Relaxed crystal structures

Mg3Au (P63cm), relaxed in r2SCAN:
{"group": "P6_3cm", "cell": {"a": 8.053, "c": 8.493}, "sites": [["Mg", "2a", 0, 0, 0], ["Mg", "4b", "1/3", "2/3", 0.115], ["Mg", "6c", 0.2817, 0, 0.2408], ["Mg", "6c", 0.3744, 0, 0.8976], ["Au", "6c", 0.3288, 0, 0.569]]}

Mg3Au (P-3c1), relaxed in r2SCAN:
{"group": "P-3c1", "cell": {"a": 8.058, "c": 8.491}, "sites": [["Au", "6f", 0.661, 0, 0.25], ["Mg", "12g", 0.3665, 0.0539, 0.0785], ["Mg", "4d", "1/3", "2/3", 0.1845], ["Mg", "2a", 0, 0, 0.25]]}

Mg3Au (P42/mnm), relaxed in r2SCAN:
{"group": "P4_2/mnm", "cell": {"a": 7.153, "c": 6.96}, "sites": [["Au", "4f", 0.3528, 0.3528, 0], ["Mg", "4c", 0, 0.5, 0], ["Mg", "8j", 0.1596, 0.1596, 0.2578]]}

Mg3Au (Pnma), relaxed in r2SCAN:
{"group": "Pnma", "cell": {"a": 7.611, "b": 8.273, "c": 5.254}, "sites": [["Au", "4c", 0.8698, 0.25, 0.9234], ["Mg", "4c", 0.0223, 0.25, 0.4084], ["Mg", "8d", 0.1683, 0.0609, 0.8886]]}

Mg3Au (P213), relaxed in r2SCAN:
{"group": "P2_13", "cell": {"a": 7.04}, "sites": [["Au", "4a", 0.0662, 0.0662, 0.0662], ["Mg", "12b", 0.112, 0.2073, 0.4404]]}

Mg4Au (P213), relaxed in r2SCAN:
{"group": "P2_13", "cell": {"a": 7.349}, "sites": [["Au", "4a", 0.0696, 0.0696, 0.0696], ["Mg", "4a", 0.6822, 0.6822, 0.6822], ["Mg", "12b", 0.1147, 0.2124, 0.4469]]}

Mg3Au (Pm-3n), relaxed in r2SCAN:
{"group": "Pm-3n", "cell": {"a": 5.347}, "sites": [["Au", "2a", 0, 0, 0], ["Mg", "6c", 0.25, 0, 0.5]]}

Mg3Au (I-4), relaxed in r2SCAN:
{"group": "I-4", "cell": {"a": 10.942, "c": 5.427}, "sites": [["Mg", "8g", 0.0775, 0.1156, 0.2449], ["Mg", "8g", 0.3633, 0.0321, 0.974], ["Mg", "8g", 0.1704, 0.2215, 0.7408], ["Au", "8g", 0.292, 0.0509, 0.4733]]}

Mg3Au (P63/mmc), relaxed in r2SCAN:
{"group": "P6_3/mmc", "cell": {"a": 6.045, "c": 4.788}, "sites": [["Au", "2c", "1/3", "2/3", 0.25], ["Mg", "6h", 0.8272, 0.6544, 0.25]]}

Mg3Au (P63/mmc), relaxed in PBEsol:
{"group": "P6_3/mmc", "cell": {"a": 4.667, "c": 8.436}, "sites": [["Au", "2c", "1/3", "2/3", 0.25], ["Mg", "2b", 0, 0, 0.25], ["Mg", "4f", "1/3", "2/3", 0.5769]]}

Mg3Au (I4/mmm), relaxed in PBEsol:
{"group": "I4/mmm", "cell": {"a": 4.363, "c": 7.817}, "sites": [["Au", "2a", 0, 0, 0], ["Mg", "2b", 0, 0, 0.5], ["Mg", "4d", 0, 0.5, 0.25]]}

Mg3Au (P213), relaxed in r2SCAN:
{"group": "P2_13", "cell": {"a": 6.684}, "sites": [["Au", "4a", 0.013, 0.013, 0.013], ["Mg", "4a", 0.2619, 0.2619, 0.2619], ["Mg", "4a", 0.5191, 0.5191, 0.5191], ["Mg", "4a", 0.7632, 0.7632, 0.7632]]}

Mg3Au (Pmmn), relaxed in r2SCAN:
{"group": "Pmmn", "origin": 1, "cell": {"a": 5.997, "b": 4.78, "c": 5.269}, "sites": [["Au", "2a", 0, 0, 0.6862], ["Mg", "2b", 0, 0.5, 0.3667], ["Mg", "4f", 0.2491, 0, 0.1678]]}

Mg3Au (Pm-3m), relaxed in r2SCAN:
{"group": "Pm-3m", "cell": {"a": 6.78}, "sites": [["Au", "1a", 0, 0, 0], ["Au", "3d", 0.5, 0, 0], ["Mg", "1b", 0.5, 0.5, 0.5], ["Mg", "3c", 0, 0.5, 0.5], ["Mg", "8g", 0.233, 0.233, 0.233]]}

Mg3Au (Pm-3m), relaxed in PBEsol:
{"group": "Pm-3m", "cell": {"a": 4.22}, "sites": [["Mg", "3c", 0, 0.5, 0.5], ["Au", "1a", 0, 0, 0]]}
